Relaxed structures from a DFT study of OH on Se's site in free-standing monolayer 1T-ZrSe2

They can include metastable forms and reference structures, such as a clean host or a free molecule. Learned potentials proposed many of the starting structures, and made any amorphous part.

A slab (HOSe71Zr36, charge +2, net moment 1 μB), relaxed in r2SCAN+rVV10:
109
Lattice="22.7573 0 0 -11.3786 19.7084 0 0 0 19" pbc="T T F"
Se 1.932 1.075 7.798
Se 20.821 1.076 7.805
Se -0.002 4.424 7.806
Se 3.816 4.395 7.913
Se 18.941 4.394 7.924
Se 11.377 17.494 7.911
Se 5.723 1.113 7.956
Se 9.492 1.105 8.024
Se 13.269 1.106 8.03
Se 17.034 1.113 7.968
Se 7.59 4.388 8.021
Se 11.382 4.387 8.046
Se 15.17 4.389 8.031
Se -1.928 7.684 7.969
Se 1.925 7.685 7.964
Se 5.698 7.662 8.02
Se 17.06 7.661 8.031
Se -3.804 10.949 8.029
Se 7.592 10.945 8.038
Se 15.167 10.943 8.043
Se -0.002 10.957 8.013
Se 3.803 10.952 8.024
Se -5.692 14.221 8.021
Se -1.897 14.232 8.028
Se 1.897 14.234 8.03
Se 5.692 14.225 8.023
Se 9.488 14.228 8.017
Se 13.27 14.227 8.016
Se -7.583 17.483 7.954
Se -3.784 17.515 8.005
Se 0.001 17.522 8.029
Se 3.786 17.517 8.012
Se 7.582 17.485 7.961
Se 9.487 7.665 8.053
Se 13.275 7.664 8.059
Se 11.381 10.944 8.051
Zr 1.906 3.295 9.315
Zr 20.85 3.29 9.328
Zr 11.379 19.7 9.318
Zr 3.789 0.004 9.435
Zr 18.967 0.003 9.447
Zr 0.002 6.568 9.449
Zr -9.475 16.422 9.547
Zr 11.379 -0.001 9.597
Zr 5.695 3.277 9.553
Zr 9.484 3.284 9.601
Zr 13.272 3.284 9.609
Zr 17.061 3.279 9.564
Zr -3.789 6.578 9.565
Zr 3.792 6.58 9.556
Zr 7.584 6.568 9.606
Zr 11.379 6.571 9.628
Zr 15.175 6.569 9.619
Zr -5.69 9.857 9.606
Zr -1.893 9.856 9.574
Zr 1.892 9.857 9.569
Zr 5.691 9.858 9.598
Zr 9.483 9.854 9.621
Zr 13.274 9.855 9.625
Zr -7.584 13.138 9.597
Zr -3.792 13.141 9.595
Zr 0 13.141 9.595
Zr 3.792 13.14 9.595
Zr 7.585 13.139 9.595
Zr 11.378 13.143 9.602
Zr -5.686 16.429 9.561
Zr -1.895 16.423 9.591
Zr 1.895 16.424 9.594
Zr 5.686 16.427 9.568
Zr 9.474 16.424 9.552
Zr -3.794 19.703 9.563
Zr 3.794 19.704 9.574
O 0.001 2.187 10.233
Se 3.666 2.199 11.009
Se 19.094 2.199 11.02
Se -1.84 5.358 11.02
Se 1.844 5.356 11.014
Se -9.555 18.719 11.008
Se 9.558 18.717 11.013
Se 7.545 2.187 11.137
Se 15.211 2.188 11.148
Se 5.651 5.452 11.131
Se 17.106 5.452 11.142
Se -3.772 8.728 11.147
Se 0.002 8.696 11.096
Se 3.774 8.726 11.14
Se -3.808 15.341 11.148
Se -7.605 15.365 11.133
Se 7.606 15.362 11.137
Se 11.38 15.374 11.127
Se -5.745 18.645 11.085
Se -1.914 18.621 11.15
Se 5.745 18.644 11.095
H 0.005 2.186 11.202
Se 11.376 2.189 11.17
Se 9.469 5.467 11.177
Se 13.284 5.467 11.183
Se 7.574 8.755 11.173
Se 11.377 8.762 11.191
Se 15.183 8.757 11.181
Se -5.691 12.047 11.167
Se -1.896 12.03 11.154
Se 1.896 12.029 11.153
Se 5.691 12.044 11.163
Se 9.481 12.059 11.171
Se 13.276 12.061 11.173
Se -0.002 15.33 11.16
Se 3.807 15.338 11.152
Se 1.91 18.62 11.154

A slab (HOSe71Zr36, charge +1), relaxed in r2SCAN+rVV10:
109
Lattice="22.7573 0 0 -11.3786 19.7084 0 0 0 19" pbc="T T F"
Se 1.943 1.066 7.798
Se 20.829 1.065 7.779
Se 0.01 4.423 7.777
Se 17.035 1.109 7.94
Se 3.828 4.394 7.92
Se 18.938 4.397 7.884
Se -1.926 7.687 7.942
Se 11.384 17.481 7.929
Se 5.722 1.114 7.978
Se 9.483 1.11 8.035
Se 13.263 1.108 8.017
Se 7.587 4.394 8.048
Se 15.164 4.394 8.014
Se 1.939 7.684 7.957
Se 5.706 7.662 8.047
Se 17.053 7.667 8.017
Se 3.816 10.948 8.034
Se -3.81 10.955 8.023
Se 0.005 10.957 8
Se -5.702 14.225 8.044
Se -1.901 14.235 8.029
Se 1.903 14.23 8.025
Se 5.704 14.217 8.036
Se -7.586 17.479 7.984
Se -3.792 17.516 8.022
Se -0.003 17.52 8.026
Se 3.79 17.509 7.999
Se 7.593 17.471 7.962
Se 11.372 4.396 8.057
Se 9.483 7.671 8.091
Se 13.265 7.673 8.076
Se 7.599 10.943 8.076
Se 11.375 10.949 8.096
Se 15.155 10.95 8.065
Se 9.495 14.221 8.055
Se 13.264 14.227 8.058
Zr 1.909 3.292 9.301
Zr 20.844 3.294 9.278
Zr -11.374 19.697 9.309
Zr 18.967 0.004 9.419
Zr 0.001 6.566 9.418
Zr 3.794 0.001 9.455
Zr 17.058 3.28 9.532
Zr -3.789 6.581 9.535
Zr 3.796 19.702 9.548
Zr 11.381 -0.002 9.589
Zr 5.695 3.276 9.577
Zr 9.484 3.285 9.617
Zr 13.272 3.284 9.596
Zr 3.79 6.578 9.567
Zr 7.583 6.568 9.643
Zr 15.174 6.57 9.612
Zr -5.689 9.858 9.602
Zr -1.889 9.856 9.551
Zr 1.892 9.855 9.561
Zr 5.691 9.857 9.624
Zr -7.584 13.139 9.629
Zr -3.79 13.139 9.597
Zr 0.002 13.14 9.585
Zr 3.793 13.139 9.597
Zr 7.586 13.139 9.627
Zr -9.473 16.424 9.585
Zr -5.683 16.427 9.587
Zr -1.893 16.422 9.594
Zr 1.897 16.422 9.583
Zr 5.686 16.428 9.565
Zr 9.473 16.427 9.576
Zr -3.79 19.701 9.581
Zr 11.379 6.572 9.652
Zr 9.483 9.854 9.667
Zr 13.273 9.856 9.656
Zr 11.378 13.144 9.652
O -0.002 2.19 10.201
Se 3.651 2.205 11.017
Se 19.102 2.204 10.983
Se -1.839 5.349 10.982
Se 1.828 5.352 11.001
Se -9.565 18.735 11.022
Se 9.553 18.735 11.006
Se 15.222 2.187 11.122
Se 17.118 5.445 11.114
Se -3.763 8.717 11.126
Se -0.003 8.689 11.074
Se 3.761 8.723 11.148
Se -1.89 12.021 11.142
Se 1.892 12.025 11.146
Se 3.806 15.342 11.146
Se -5.745 18.649 11.105
Se 1.918 18.621 11.138
Se 5.746 18.654 11.074
H -0.008 2.198 11.17
Se 7.546 2.187 11.155
Se 11.388 2.185 11.167
Se 5.64 5.451 11.151
Se 9.474 5.46 11.2
Se 13.297 5.458 11.182
Se 15.197 8.747 11.186
Se 7.566 8.754 11.208
Se 11.383 8.755 11.223
Se -5.678 12.038 11.175
Se 5.681 12.047 11.182
Se 9.475 12.062 11.212
Se 13.283 12.057 11.209
Se -3.799 15.335 11.157
Se 0.005 15.327 11.152
Se -7.601 15.367 11.164
Se 7.599 15.374 11.153
Se 11.376 15.384 11.16
Se -1.905 18.619 11.153

A slab (HOSe71Zr36, charge +1), relaxed in r2SCAN+rVV10:
109
Lattice="22.7573 0 0 -11.3786 19.7084 0 0 0 19" pbc="T T F"
Se -0.093 4.514 7.213
Se 20.76 1.046 7.254
Se 1.983 1.076 7.279
Se 5.697 1.095 7.396
Se 17.025 1.1 7.438
Se 3.749 4.321 7.39
Se 7.679 4.431 7.399
Se 18.961 4.372 7.408
Se -1.943 7.699 7.444
Se 1.886 7.689 7.412
Se 5.703 7.667 7.446
Se -7.574 17.397 7.382
Se 7.562 17.487 7.429
Se 11.373 17.556 7.401
Se 9.505 1.104 7.468
Se 13.271 1.102 7.496
Se 11.399 4.392 7.507
Se 15.165 4.392 7.491
Se 9.507 7.678 7.504
Se 13.278 7.67 7.531
Se 17.052 7.665 7.504
Se -3.813 10.947 7.513
Se 11.387 10.946 7.517
Se 15.167 10.943 7.533
Se -0.017 10.956 7.491
Se 3.792 10.957 7.475
Se 7.592 10.951 7.497
Se -5.694 14.201 7.509
Se -1.907 14.221 7.51
Se 1.892 14.232 7.502
Se 5.683 14.229 7.491
Se 9.486 14.23 7.479
Se 13.269 14.211 7.487
Se -3.792 17.487 7.471
Se 0.001 17.512 7.494
Se 3.782 17.511 7.491
Zr 1.598 3.31 8.756
Zr 5.814 3.362 8.824
Zr -7.585 19.547 8.814
Zr -0.011 0.173 8.867
Zr -1.839 3.203 8.879
Zr 3.774 6.541 8.924
Zr 7.577 19.703 8.932
Zr 17.083 3.282 9.002
Zr 18.962 6.542 9.021
Zr -0.04 6.62 8.953
Zr 7.6 6.613 9.046
Zr 1.901 9.856 9.025
Zr 5.675 9.858 9.035
Zr 13.218 16.413 8.993
Zr 9.487 16.466 8.98
Zr -3.789 19.701 8.981
Zr 3.792 19.703 9.047
Zr 9.533 3.28 9.059
Zr 13.297 3.281 9.072
Zr 11.39 6.576 9.095
Zr 15.177 6.567 9.086
Zr 17.063 9.843 9.097
Zr -1.913 9.864 9.062
Zr 9.484 9.869 9.073
Zr 13.276 9.855 9.104
Zr -3.793 13.124 9.086
Zr 0.002 13.136 9.064
Zr 3.792 13.141 9.064
Zr 11.364 13.142 9.065
Zr 15.162 13.134 9.097
Zr 7.582 13.153 9.053
Zr -5.671 16.376 9.062
Zr -1.888 16.42 9.054
Zr 1.9 16.419 9.069
Zr 5.689 16.423 9.053
Zr 0.004 19.696 9.051
O -0.041 2.218 9.462
Se 3.692 2.201 10.324
Se 1.833 5.347 10.444
Se 7.519 2.212 10.526
Se 19.067 2.189 10.504
Se -1.853 5.363 10.495
Se 5.655 5.43 10.507
Se -5.745 18.647 10.524
Se -9.527 18.719 10.453
Se 9.554 18.721 10.484
Se 11.372 2.185 10.629
Se 15.209 2.192 10.608
Se 17.101 5.442 10.606
Se 9.461 5.47 10.618
Se 13.283 5.464 10.648
Se -3.78 8.715 10.619
Se 0.006 8.712 10.581
Se 3.776 8.69 10.559
Se 7.564 8.752 10.62
Se -1.893 12.029 10.641
Se 1.897 12.018 10.617
Se 5.689 12.029 10.615
Se 9.474 12.058 10.634
Se -3.799 15.337 10.636
Se -0.006 15.328 10.629
Se 3.801 15.327 10.627
Se -7.625 15.366 10.599
Se 7.616 15.362 10.592
Se 11.366 15.381 10.589
Se -1.928 18.63 10.597
Se 1.897 18.618 10.622
Se 5.729 18.636 10.576
Se 15.174 8.747 10.662
Se 11.365 8.763 10.656
Se -5.694 12.04 10.655
Se 13.257 12.059 10.652
H 3.728 2.144 11.787

A slab (HOSe71Zr36, net moment 1 μB), relaxed in r2SCAN+rVV10:
109
Lattice="22.7573 0 0 -11.3786 19.7084 0 0 0 19" pbc="T T F"
Se 1.936 1.074 7.802
Se 20.823 1.074 7.797
Se 0.002 4.426 7.799
Se 3.818 4.397 7.92
Se 18.939 4.397 7.917
Se 11.379 17.491 7.92
Se 5.719 1.116 7.96
Se 9.487 1.111 8.023
Se 13.269 1.11 8.017
Se 17.038 1.116 7.963
Se 7.587 4.393 8.028
Se 11.378 4.393 8.049
Se 15.171 4.393 8.026
Se -1.928 7.684 7.965
Se 1.93 7.682 7.961
Se 5.699 7.663 8.033
Se 17.059 7.662 8.026
Se -3.807 10.95 8.02
Se 3.809 10.949 8.022
Se 0.001 10.955 8.003
Se -5.699 14.224 8.025
Se -1.899 14.234 8.014
Se 1.9 14.234 8.019
Se 5.699 14.223 8.021
Se 9.491 14.23 8.034
Se 13.266 14.23 8.029
Se -7.587 17.485 7.963
Se -3.79 17.518 8.003
Se 0.001 17.523 8.014
Se 3.79 17.518 8.002
Se 7.589 17.484 7.962
Se 9.485 7.669 8.064
Se 13.272 7.669 8.068
Se 7.595 10.946 8.052
Se 11.379 10.948 8.066
Se 15.161 10.947 8.051
Zr 1.912 3.29 9.316
Zr 20.846 3.293 9.313
Zr 11.382 19.693 9.318
Zr 3.794 0.001 9.449
Zr 18.967 0.001 9.443
Zr 0.003 6.567 9.445
Zr 5.699 3.277 9.563
Zr 9.486 3.284 9.604
Zr 13.27 3.284 9.602
Zr 17.057 3.278 9.561
Zr -3.79 6.582 9.562
Zr 3.792 6.579 9.566
Zr 7.585 6.569 9.622
Zr 11.379 6.572 9.636
Zr 15.174 6.57 9.62
Zr -5.69 9.859 9.603
Zr -1.89 9.857 9.563
Zr 1.891 9.856 9.565
Zr 5.691 9.858 9.606
Zr 9.484 9.854 9.638
Zr 13.274 9.854 9.637
Zr -7.582 13.138 9.606
Zr -3.79 13.14 9.587
Zr 0.001 13.141 9.581
Zr 3.792 13.14 9.587
Zr 7.584 13.138 9.607
Zr 11.379 13.142 9.624
Zr -9.471 16.42 9.564
Zr -5.683 16.427 9.564
Zr -1.894 16.423 9.58
Zr 1.896 16.423 9.58
Zr 5.684 16.427 9.564
Zr 9.473 16.422 9.565
Zr -3.791 19.702 9.562
Zr 0.001 19.706 9.584
Zr 3.793 19.702 9.561
O 0.004 2.188 10.216
Se 3.66 2.2 11.019
Se 19.099 2.199 11.015
Se -1.837 5.352 11.017
Se 1.84 5.353 11.015
Se -9.558 18.724 11.021
Se 9.558 18.723 11.015
Se 7.549 2.182 11.141
Se 15.213 2.182 11.14
Se 5.65 5.449 11.145
Se 17.11 5.449 11.137
Se -3.766 8.726 11.141
Se 0 8.698 11.093
Se 3.771 8.727 11.143
Se -1.891 12.029 11.142
Se 1.894 12.029 11.147
Se -3.802 15.337 11.146
Se 0.002 15.327 11.146
Se 3.804 15.338 11.145
Se -7.599 15.364 11.143
Se 7.603 15.364 11.143
Se 11.38 15.375 11.145
Se -5.738 18.641 11.09
Se -1.908 18.616 11.146
Se 1.911 18.616 11.14
Se 5.742 18.643 11.092
H 0.005 2.187 11.185
Se 11.38 2.182 11.167
Se 9.473 5.46 11.184
Se 13.287 5.461 11.187
Se 7.571 8.754 11.189
Se 11.381 8.757 11.203
Se 15.189 8.754 11.187
Se -5.683 12.045 11.17
Se 5.685 12.045 11.166
Se 9.479 12.059 11.19
Se 13.282 12.057 11.185

A slab (HOSe71Zr36, net moment 1 μB), relaxed in r2SCAN+rVV10:
109
Lattice="22.7573 0 0 -11.3786 19.7084 0 0 0 19" pbc="T T F"
Se -0.09 4.519 7.212
Se 1.978 1.086 7.281
Se 20.759 1.054 7.251
Se 5.698 1.102 7.398
Se 17.026 1.104 7.43
Se 3.746 4.329 7.404
Se 7.667 4.436 7.385
Se 18.963 4.378 7.402
Se -1.942 7.704 7.441
Se 1.889 7.694 7.418
Se 5.695 7.673 7.449
Se -7.578 17.409 7.363
Se 7.563 17.493 7.42
Se 11.371 17.563 7.397
Se 9.502 1.109 7.454
Se 13.271 1.105 7.479
Se 11.396 4.399 7.489
Se 15.166 4.398 7.469
Se 9.502 7.684 7.492
Se 13.276 7.676 7.512
Se 17.056 7.671 7.491
Se 15.167 10.948 7.518
Se -3.81 10.95 7.495
Se -0.014 10.958 7.49
Se 3.79 10.958 7.474
Se 7.586 10.956 7.495
Se 11.382 10.952 7.498
Se -5.695 14.205 7.492
Se -1.904 14.224 7.498
Se 1.892 14.233 7.497
Se 5.681 14.231 7.487
Se 9.481 14.236 7.473
Se 13.268 14.218 7.474
Se -3.791 17.493 7.457
Se 0.001 17.515 7.475
Se 3.782 17.514 7.482
Zr 1.592 3.313 8.77
Zr 5.816 3.369 8.84
Zr -7.585 19.547 8.817
Zr -0.012 0.178 8.863
Zr -1.842 3.208 8.879
Zr 3.773 6.542 8.938
Zr 7.576 19.706 8.93
Zr 7.588 0 8.972
Zr 15.169 -0.001 9.035
Zr 9.531 3.286 9.044
Zr 17.079 3.286 8.992
Zr 18.961 6.547 9.014
Zr -0.039 6.624 8.955
Zr 7.601 6.616 9.041
Zr 1.899 9.858 9.032
Zr 5.675 9.859 9.039
Zr -5.67 16.381 9.044
Zr -1.892 16.425 9.042
Zr 5.686 16.426 9.046
Zr 13.22 16.418 8.986
Zr 9.488 16.468 8.978
Zr 0.001 19.701 9.036
Zr 13.293 3.286 9.053
Zr 11.389 6.581 9.078
Zr 15.176 6.571 9.069
Zr 17.061 9.848 9.083
Zr -1.913 9.867 9.057
Zr 9.484 9.873 9.065
Zr 13.275 9.859 9.087
Zr -3.793 13.128 9.071
Zr 0 13.14 9.059
Zr 3.791 13.143 9.063
Zr 11.365 13.146 9.053
Zr 15.162 13.139 9.079
Zr 7.581 13.157 9.052
Zr 1.897 16.424 9.058
O -0.048 2.219 9.47
Se 3.692 2.203 10.325
Se 7.53 2.211 10.525
Se 19.062 2.194 10.505
Se -1.86 5.369 10.495
Se 1.829 5.354 10.456
Se 5.661 5.437 10.518
Se -5.741 18.645 10.518
Se -9.529 18.72 10.453
Se 9.554 18.724 10.484
Se 11.373 2.189 10.621
Se 15.205 2.194 10.594
Se 17.095 5.446 10.595
Se 9.468 5.473 10.607
Se 13.281 5.467 10.632
Se -3.784 8.72 10.612
Se 0.001 8.718 10.592
Se 3.779 8.696 10.568
Se 7.569 8.754 10.624
Se 11.368 8.765 10.642
Se -5.696 12.047 10.641
Se -1.896 12.038 10.633
Se 1.894 12.027 10.619
Se 5.689 12.037 10.616
Se 9.476 12.064 10.626
Se 13.258 12.063 10.637
Se -3.802 15.342 10.629
Se -0.008 15.334 10.62
Se 3.798 15.335 10.627
Se -7.622 15.367 10.586
Se 7.615 15.367 10.588
Se 11.369 15.383 10.588
Se -1.926 18.633 10.586
Se 1.896 18.624 10.61
Se 5.725 18.64 10.571
Se 15.172 8.751 10.652
H 3.737 2.132 11.788

A slab (HOSe71Zr36, net moment 1 μB), relaxed in r2SCAN+rVV10:
109
Lattice="22.7573 0 0 -11.3786 19.7084 0 0 0 19" pbc="T T F"
Se 2.033 1.104 7.718
Se 20.791 1.041 7.803
Se 0.008 4.487 7.778
Se 17.019 1.118 7.944
Se 3.774 4.376 7.924
Se 19.005 4.361 7.933
Se -1.918 7.7 7.946
Se 1.919 7.7 7.946
Se -7.58 17.514 7.948
Se 7.585 17.51 7.938
Se 11.342 17.575 7.941
Se 5.724 1.112 7.957
Se 9.487 1.11 8.013
Se 13.27 1.111 8.021
Se 7.592 4.388 8.002
Se 11.385 4.384 8.038
Se 15.177 4.388 8.006
Se 5.7 7.662 7.988
Se 9.492 7.662 8.032
Se 13.277 7.664 8.032
Se 17.067 7.667 8.003
Se 7.59 10.931 8.014
Se 11.384 10.94 8.023
Se -3.803 10.961 8.01
Se -0.007 10.964 8
Se 3.8 10.952 7.996
Se 15.167 10.953 8.029
Se -5.696 14.236 8.004
Se -1.904 14.242 8.015
Se 1.889 14.24 8
Se 5.689 14.22 7.984
Se 9.484 14.177 7.959
Se 13.269 14.235 7.991
Se -3.791 17.529 8.008
Se -0.006 17.535 8.013
Se 3.778 17.534 7.993
Zr 0.159 0.246 9.226
Zr 18.902 0.049 9.41
Zr -1.74 3.213 9.406
Zr 1.789 3.276 9.415
Zr -0.003 6.582 9.446
Zr 9.482 16.348 9.431
Zr 3.861 0.007 9.481
Zr 5.662 3.303 9.527
Zr 17.104 3.316 9.528
Zr -3.764 6.545 9.508
Zr 3.784 6.564 9.506
Zr 5.684 16.419 9.521
Zr 13.25 16.451 9.491
Zr 7.605 0.011 9.571
Zr 11.377 0.006 9.591
Zr 15.15 0.005 9.581
Zr 9.478 3.292 9.598
Zr 13.282 3.289 9.601
Zr 7.58 6.567 9.581
Zr 11.381 6.568 9.606
Zr 15.183 6.573 9.583
Zr 5.682 9.848 9.574
Zr 9.482 9.846 9.598
Zr -5.68 9.852 9.583
Zr -1.897 9.861 9.567
Zr 1.893 9.86 9.554
Zr 13.281 9.852 9.599
Zr -3.796 13.144 9.584
Zr -0.004 13.146 9.575
Zr 3.783 13.14 9.559
Zr 7.569 13.118 9.568
Zr 11.39 13.126 9.584
Zr -7.587 13.151 9.579
Zr -5.697 16.424 9.553
Zr -1.901 16.428 9.576
Zr 1.893 16.426 9.567
O 0.039 2.201 9.99
Se 3.676 2.211 11.019
Se 19.104 2.189 11.01
Se -1.837 5.37 11.012
Se 1.845 5.393 11.023
Se -9.595 18.763 10.977
Se 7.54 2.202 11.124
Se 15.223 2.2 11.123
Se 5.645 5.465 11.108
Se 17.12 5.457 11.116
Se -3.778 8.718 11.114
Se 0 8.718 11.091
Se 3.773 8.725 11.11
Se -1.9 12.04 11.142
Se 1.897 12.04 11.128
Se 5.682 12.046 11.138
Se -5.699 12.052 11.144
Se 9.477 12.056 11.14
Se -3.814 15.345 11.141
Se -0.001 15.333 11.138
Se 3.811 15.339 11.119
Se 7.604 15.348 11.079
Se -7.637 15.378 11.105
Se 11.363 15.379 11.082
Se -5.738 18.639 11.113
Se -1.912 18.618 11.148
Se 5.745 18.631 11.073
Se 11.38 2.194 11.161
Se 9.468 5.477 11.162
Se 13.295 5.477 11.159
Se 7.571 8.755 11.151
Se 11.379 8.762 11.166
Se 15.186 8.754 11.157
Se 13.272 12.062 11.156
Se 9.305 18.53 11.235
Se 1.907 18.613 11.152
H 10.716 19.046 11.282

A slab (HOSe71Zr36, net moment 1 μB), relaxed in r2SCAN+rVV10:
109
Lattice="22.7573 0 0 -11.3786 19.7084 0 0 0 19" pbc="T T F"
Se 0 4.447 7.776
Se 1.94 1.148 7.906
Se 20.816 1.149 7.906
Se 11.38 10.952 7.949
Se 9.479 14.242 7.943
Se 13.28 14.242 7.946
Se 11.379 17.549 7.91
Se 5.696 1.111 7.997
Se 9.477 1.083 8.011
Se 13.28 1.084 8.013
Se 17.06 1.112 8
Se 3.689 4.333 8.032
Se 19.066 4.334 8.038
Se 7.558 4.358 7.987
Se 11.38 4.358 7.986
Se 15.201 4.359 7.993
Se 5.693 7.665 7.958
Se 9.484 7.657 7.957
Se 13.276 7.657 7.962
Se 17.065 7.665 7.967
Se -3.761 10.936 8.01
Se -0.002 10.926 8.041
Se 3.759 10.937 8.003
Se 7.578 10.957 7.959
Se 15.181 10.956 7.966
Se -5.672 14.241 7.989
Se -1.883 14.229 8.021
Se 1.88 14.23 8.019
Se 5.672 14.243 7.984
Se -7.572 17.534 7.961
Se -3.785 17.528 8.011
Se -0.001 17.517 8.021
Se 3.785 17.529 8.011
Se 7.573 17.535 7.96
Se -1.835 7.618 8.06
Se 1.831 7.617 8.056
Zr 3.743 0.041 9.508
Zr 19.014 0.044 9.51
Zr 0 0.133 9.451
Zr -3.782 6.547 9.503
Zr 3.785 6.548 9.493
Zr 7.576 6.56 9.525
Zr 11.379 6.566 9.522
Zr 15.182 6.561 9.533
Zr -5.676 9.851 9.54
Zr 5.676 9.852 9.53
Zr 9.478 9.856 9.511
Zr 13.279 9.857 9.516
Zr -7.584 13.151 9.527
Zr 7.584 13.151 9.521
Zr 11.378 13.154 9.504
Zr -9.502 16.457 9.481
Zr 9.5 16.459 9.479
Zr 7.561 0.012 9.591
Zr 11.379 0.003 9.584
Zr 15.197 0.012 9.593
Zr 5.614 3.297 9.561
Zr 9.463 3.282 9.556
Zr 13.292 3.282 9.559
Zr 17.139 3.299 9.567
Zr -1.875 9.786 9.613
Zr 1.875 9.786 9.607
Zr -3.785 13.124 9.565
Zr 0 13.11 9.606
Zr 3.785 13.124 9.559
Zr -5.701 16.438 9.558
Zr -1.902 16.421 9.586
Zr 1.901 16.422 9.585
Zr 5.7 16.439 9.556
Zr -1.629 3.29 9.666
Zr 1.628 3.29 9.665
Zr 0.001 6.326 9.716
O -0.001 2.055 10.215
H 0 4.349 10.302
Se 3.687 2.198 11.111
Se 7.561 2.209 11.128
Se 11.378 2.205 11.127
Se 15.196 2.208 11.132
Se 19.072 2.197 11.114
Se 5.706 5.481 11.105
Se 9.482 5.485 11.1
Se 13.271 5.485 11.103
Se 17.05 5.48 11.113
Se -3.825 8.747 11.125
Se 3.827 8.747 11.116
Se 7.595 8.762 11.085
Se 11.377 8.766 11.081
Se 15.16 8.762 11.092
Se -5.708 12.046 11.11
Se 1.911 12.034 11.148
Se 5.707 12.044 11.102
Se 9.49 12.052 11.077
Se 13.264 12.052 11.08
Se -7.622 15.346 11.085
Se -3.811 15.329 11.13
Se 0 15.33 11.149
Se 3.811 15.328 11.126
Se 7.621 15.344 11.082
Se 11.378 15.352 11.063
Se -5.733 18.628 11.111
Se -1.904 18.62 11.145
Se 1.902 18.618 11.145
Se 5.733 18.627 11.112
Se -9.543 18.659 11.051
Se 9.542 18.657 11.051
Se -2.052 5.492 11.224
Se 2.055 5.493 11.219
Se 0.002 8.704 11.175
Se -1.909 12.035 11.152

A slab (HOSe71Zr36, charge +1), relaxed in HSE06:
109
Lattice="22.7534 0 0 -11.3767 19.705 0 0 0 19" pbc="T T F"
Se 1.939 1.07 7.791
Se 20.816 1.069 7.79
Se 0.001 4.428 7.788
Se 3.821 4.394 7.911
Se 18.932 4.396 7.907
Se 11.377 17.487 7.915
Se 5.722 1.115 7.961
Se 9.488 1.111 8.028
Se 13.264 1.112 8.028
Se 17.029 1.115 7.959
Se 7.589 4.393 8.036
Se 15.163 4.395 8.035
Se -1.932 7.683 7.959
Se 1.932 7.684 7.959
Se 5.703 7.66 8.035
Se 17.049 7.66 8.035
Se -3.811 10.947 8.028
Se 3.81 10.946 8.028
Se 0 10.953 8.004
Se -5.699 14.217 8.029
Se -1.9 14.23 8.023
Se 1.9 14.23 8.023
Se 5.698 14.218 8.028
Se 9.49 14.221 8.036
Se 13.262 14.221 8.036
Se -7.585 17.477 7.962
Se -3.788 17.513 8.005
Se 0 17.52 8.023
Se 3.788 17.513 8.005
Se 7.585 17.476 7.961
Se 11.377 4.394 8.061
Se 9.486 7.667 8.082
Se 13.267 7.667 8.082
Se 7.597 10.941 8.061
Se 11.377 10.942 8.082
Se 15.156 10.941 8.061
Zr 1.911 3.295 9.298
Zr 20.836 3.295 9.295
Zr 11.378 19.695 9.307
Zr 3.792 0.002 9.434
Zr 18.961 0.003 9.431
Zr 0.001 6.568 9.429
Zr 11.377 -0.001 9.587
Zr 5.696 3.276 9.557
Zr 9.483 3.285 9.608
Zr 13.267 3.284 9.608
Zr 17.051 3.279 9.554
Zr -3.791 6.583 9.555
Zr 3.792 6.581 9.556
Zr 7.583 6.567 9.627
Zr 11.376 6.571 9.649
Zr 15.169 6.57 9.629
Zr -5.691 9.857 9.608
Zr -1.89 9.857 9.56
Zr 1.89 9.856 9.56
Zr 5.69 9.857 9.608
Zr 9.482 9.852 9.649
Zr 13.27 9.854 9.649
Zr -7.583 13.136 9.61
Zr -3.791 13.138 9.588
Zr 0 13.139 9.581
Zr 3.791 13.138 9.588
Zr 7.583 13.136 9.608
Zr 11.375 13.141 9.628
Zr -9.472 16.418 9.556
Zr -5.683 16.424 9.562
Zr -1.894 16.42 9.581
Zr 1.894 16.42 9.581
Zr 5.682 16.424 9.562
Zr 9.47 16.421 9.557
Zr -3.79 19.698 9.561
Zr 3.792 19.698 9.56
O -0.003 2.19 10.194
Se 3.655 2.202 10.999
Se 19.097 2.201 10.996
Se -1.837 5.35 10.995
Se 1.836 5.352 10.997
Se -9.556 18.724 11.001
Se 9.555 18.725 11
Se 7.541 2.183 11.136
Se 15.214 2.184 11.135
Se 5.642 5.448 11.133
Se 17.111 5.447 11.132
Se -3.764 8.722 11.135
Se 0 8.693 11.078
Se 3.764 8.723 11.136
Se -1.893 12.026 11.138
Se 1.893 12.027 11.138
Se -3.803 15.337 11.139
Se 0 15.326 11.144
Se 3.804 15.337 11.139
Se -7.601 15.368 11.137
Se 7.601 15.368 11.137
Se 11.377 15.38 11.134
Se -5.744 18.643 11.08
Se -1.911 18.615 11.138
Se 1.911 18.616 11.138
Se 5.744 18.644 11.078
H -0.005 2.2 11.16
Se 11.377 2.183 11.165
Se 9.466 5.459 11.188
Se 13.285 5.46 11.189
Se 7.565 8.754 11.188
Se 11.376 8.758 11.212
Se 15.188 8.754 11.189
Se -5.683 12.045 11.166
Se 5.683 12.045 11.165
Se 9.475 12.062 11.189
Se 13.278 12.061 11.189
